Relaxed structures: P42/mnm MnF2(100) on P4/nmm BaHBr(001)

4 cells of MnF2(100) on 3 of BaHBr(001), with [001] along [110]; the film is strained by −0.9% and −2.9% in the plane and +2.1% along its normal. The learned potential PET-MAD placed the film on the substrate, for up to three pairs of terminations. DFT then relaxed up to 6 Å on each side of the interface, with the rest of the substrate held and the rest of the film rigid, and the same atoms of each slab alone.

The interface (18 Ba, 18 Br, 64 F, 18 H and 32 Mn atoms), relaxed in r2SCAN+rVV10:
150
Lattice="4.5178 4.5178 0 -9.0355 4.5178 0 0 0 56" pbc="T T F"
Br -6.777 4.52 7.503
Br -2.26 4.52 7.503
Br 2.258 4.52 7.503
Ba -4.517 2.261 8.677
Ba 0 2.261 8.677
Ba -4.517 6.778 8.677
H 0 0 10.088
H -2.264 2.257 10.088
H 2.254 2.257 10.088
H -4.518 4.518 10.088
H 0 4.518 10.088
H -2.264 6.775 10.088
Ba -6.781 4.521 11.506
Ba -2.264 4.521 11.506
Ba 2.254 4.521 11.506
Br -4.518 2.259 12.592
Br 0 2.259 12.592
Br -4.518 6.777 12.592
Br -6.777 4.518 14.882
Br -2.259 4.518 14.882
Br 2.259 4.518 14.882
Ba -4.518 2.259 15.978
Ba 0 2.259 15.978
Ba -4.518 6.777 15.978
H 0 0 17.406
H -2.259 2.259 17.406
H 2.259 2.259 17.406
H -4.518 4.518 17.406
H 0 4.518 17.406
H -2.259 6.777 17.406
Ba -6.777 4.518 18.834
Ba -2.259 4.518 18.834
Ba 2.259 4.518 18.834
Br -4.518 2.259 19.93
Br 0 2.259 19.93
Br -4.518 6.777 19.93
Br -6.777 4.518 22.22
Br -2.259 4.518 22.22
Br 2.259 4.518 22.22
Ba 0.005 2.252 23.347
Ba 0.006 6.77 23.259
Ba -4.525 6.784 23.354
H -9.024 4.518 24.711
H -6.777 6.765 24.712
H -2.313 2.277 24.771
H -4.497 4.458 24.765
H -0.021 4.57 24.772
H -2.198 6.755 24.765
Ba -2.267 4.524 26.146
Ba -6.74 4.481 26.181
Ba 2.24 4.529 26.225
Br 0.061 2.189 27.034
Br -4.588 6.851 27.097
Br 0.052 6.723 27.523
F 1.056 3.768 29.339
F -1.492 1.288 29.391
F -4.807 4.819 29.383
F -2.539 7.11 29.393
Mn 0.258 2.048 30.041
Mn -5.22 2.992 30.153
Mn -3.111 5.404 30.261
Mn 2.711 4.111 30.428
F 2.195 2.2 31.068
F -3.336 3.442 31.059
F -8.931 4.619 31.061
F -1.147 5.625 31.054
F -0.591 2.89 31.755
F -6.168 3.946 31.839
F -4.006 6.298 31.849
F 1.692 5.111 31.906
Mn -2.449 2.496 32.695
Mn -0.209 4.744 32.702
Mn -5.864 5.846 32.697
Mn -3.552 8.157 32.694
F -2.043 4.331 33.639
F 0.215 6.596 33.629
F -5.45 7.745 33.588
F -7.677 5.451 33.669
F -1.473 1.518 34.261
F 0.775 3.767 34.264
F -4.864 4.904 34.267
F -2.609 7.155 34.264
Mn 0.365 1.928 35.196
Mn -5.282 3.057 35.196
Mn 2.624 4.187 35.196
Mn -3.023 5.316 35.196
F -0.1 0.134 36.163
F 2.159 2.393 36.163
F -3.489 3.522 36.163
F -1.23 5.781 36.163
F -0.665 2.958 36.696
F -6.312 4.087 36.696
F 1.594 5.217 36.696
F -4.053 6.346 36.696
Mn -2.459 2.493 37.664
Mn -0.2 4.752 37.664
Mn -5.847 5.881 37.664
Mn -3.588 8.14 37.664
F -1.994 4.286 38.632
F -7.641 5.416 38.632
F 0.265 6.545 38.632
F -5.382 7.675 38.632
F -1.429 1.463 39.164
F 0.83 3.722 39.164
F -4.817 4.851 39.164
F -2.558 7.11 39.164
Mn 0.365 1.928 40.132
Mn -5.282 3.057 40.132
Mn 2.624 4.187 40.132
Mn -3.023 5.316 40.132
F -0.1 0.134 41.1
F 2.159 2.393 41.1
F -3.489 3.522 41.1
F -1.23 5.781 41.1
F -0.665 2.958 41.632
F -6.312 4.087 41.632
F 1.594 5.217 41.632
F -4.053 6.346 41.632
Mn -2.459 2.493 42.6
Mn -0.2 4.752 42.6
Mn -5.847 5.881 42.6
Mn -3.588 8.14 42.6
F -1.994 4.286 43.568
F -7.641 5.416 43.568
F 0.265 6.545 43.568
F -5.382 7.675 43.568
F -1.429 1.463 44.1
F 0.83 3.722 44.1
F -4.817 4.851 44.1
F -2.558 7.11 44.1
Mn 0.365 1.928 45.068
Mn -5.282 3.057 45.068
Mn 2.624 4.187 45.068
Mn -3.023 5.316 45.068
F -0.1 0.134 46.036
F 2.159 2.393 46.036
F -3.489 3.522 46.036
F -1.23 5.781 46.036
F -0.665 2.958 46.569
F -6.312 4.087 46.569
F 1.594 5.217 46.569
F -4.053 6.346 46.569
Mn -2.459 2.493 47.536
Mn -0.2 4.752 47.536
Mn -5.847 5.881 47.536
Mn -3.588 8.14 47.536
F -1.994 4.286 48.504
F -7.641 5.416 48.504
F 0.265 6.545 48.504
F -5.382 7.675 48.504

The strained slab of P42/mnm MnF2(100) alone (64 F and 32 Mn atoms), relaxed in r2SCAN+rVV10:
96
Lattice="4.5178 4.5178 0 -9.0355 4.5178 0 0 0 33.6" pbc="T T F"
F -1.308 1.344 7.168
F 0.95 3.604 7.169
F -4.697 4.732 7.169
F -2.438 6.992 7.169
Mn 0.338 1.956 8.115
Mn -5.309 3.085 8.116
Mn 2.597 4.215 8.115
Mn -3.05 5.344 8.116
F -0.033 0.069 9.047
F 2.227 2.327 9.046
F -3.422 3.457 9.047
F -1.163 5.715 9.047
F -0.62 2.912 9.671
F -6.266 4.04 9.673
F 1.639 5.171 9.671
F -4.008 6.299 9.673
Mn -2.45 2.483 10.613
Mn -0.191 4.742 10.613
Mn -5.839 5.87 10.613
Mn -3.58 8.129 10.613
F -1.998 4.289 11.583
F -7.644 5.417 11.584
F 0.261 6.548 11.583
F -5.385 7.676 11.584
F -1.432 1.466 12.126
F 0.827 3.725 12.126
F -4.819 4.853 12.125
F -2.561 7.112 12.125
Mn 0.388 1.905 13.098
Mn -5.259 3.035 13.098
Mn 2.647 4.164 13.098
Mn -3.001 5.294 13.098
F -0.077 0.112 14.066
F 2.182 2.37 14.066
F -3.466 3.5 14.066
F -1.207 5.759 14.066
F -0.642 2.935 14.598
F -6.289 4.065 14.598
F 1.617 5.194 14.598
F -4.03 6.323 14.598
Mn -2.436 2.47 15.566
Mn -0.177 4.729 15.566
Mn -5.824 5.858 15.566
Mn -3.565 8.117 15.566
F -1.971 4.264 16.534
F -7.618 5.393 16.534
F 0.288 6.523 16.534
F -5.359 7.652 16.534
F -1.406 1.44 17.066
F 0.853 3.699 17.066
F -4.794 4.829 17.066
F -2.535 7.087 17.066
Mn 0.388 1.905 18.034
Mn -5.259 3.035 18.034
Mn 2.647 4.164 18.034
Mn -3.001 5.294 18.034
F -0.077 0.112 19.002
F 2.182 2.37 19.002
F -3.466 3.5 19.002
F -1.207 5.759 19.002
F -0.642 2.935 19.534
F -6.289 4.065 19.534
F 1.617 5.194 19.534
F -4.03 6.323 19.534
Mn -2.436 2.47 20.502
Mn -0.177 4.729 20.502
Mn -5.824 5.858 20.502
Mn -3.565 8.117 20.502
F -1.971 4.264 21.47
F -7.618 5.393 21.47
F 0.288 6.523 21.47
F -5.359 7.652 21.47
F -1.406 1.44 22.003
F 0.853 3.699 22.003
F -4.794 4.829 22.003
F -2.535 7.087 22.003
Mn 0.388 1.905 22.97
Mn -5.259 3.035 22.97
Mn 2.647 4.164 22.97
Mn -3.001 5.294 22.97
F -0.077 0.112 23.938
F 2.182 2.37 23.938
F -3.466 3.5 23.938
F -1.207 5.759 23.938
F -0.642 2.935 24.471
F -6.289 4.065 24.471
F 1.617 5.194 24.471
F -4.03 6.323 24.471
Mn -2.436 2.47 25.439
Mn -0.177 4.729 25.439
Mn -5.824 5.858 25.439
Mn -3.565 8.117 25.439
F -1.971 4.264 26.406
F -7.618 5.393 26.406
F 0.288 6.523 26.406
F -5.359 7.652 26.406
